Relaxed surfaces of MgCdTe2 (P-4m2)

Miller indices refer to the conventional cell with roughly a = 4.6 Å, c = 6.5 Å. A slab's termination, or an adsorbate's site, needn't be the most stable one. Unless it was free, the lattice is the bulk crystal's, which may come from another functional.

A (112) slab (4 Cd, 4 Mg and 8 Te atoms), relaxed in r2SCAN+rVV10:
16
Lattice="6.4895 0 0 0 9.1523 0 0 0 21.2947" pbc="T T F"
Te 1.619 4.581 7.003
Te 1.663 9.129 6.951
Cd 2.91 2.283 7.84
Mg 2.912 6.85 7.812
Mg 0.144 4.553 9.328
Cd 0.184 9.133 9.316
Te 5.016 6.827 9.571
Te 5.02 2.28 9.65
Te 1.775 4.521 11.644
Te 1.771 9.126 11.723
Mg 3.389 2.248 11.967
Cd 3.428 6.821 11.978
Cd 6.155 4.518 13.455
Mg 6.156 9.103 13.482
Te 4.864 2.22 14.292
Te 4.908 6.824 14.343

A (112) slab with CO added as an adsorbate (1 C, 4 Cd, 4 Mg, 1 O and 8 Te atoms), relaxed in r2SCAN+rVV10 with the first 8 atoms held:
18
Lattice="6.4895 0 0 0 9.1523 0 0 0 21.2947" pbc="T T F"
Te 1.663 9.129 5.701
Te 1.619 4.581 5.753
Cd 2.91 2.283 6.59
Mg 2.912 6.85 6.562
Mg 0.144 4.553 8.078
Cd 0.184 9.133 8.066
Te 5.016 6.827 8.321
Te 5.02 2.28 8.4
Te 1.773 4.524 10.407
Te 1.756 9.136 10.468
Mg 3.394 2.237 10.709
Cd 3.425 6.846 10.716
Cd 6.142 4.525 12.206
Mg 6.288 9.114 12.416
Te 4.848 2.228 13.05
Te 4.887 6.831 13.094
C 1.257 9.117 14.219
O 1.93 9.108 15.118
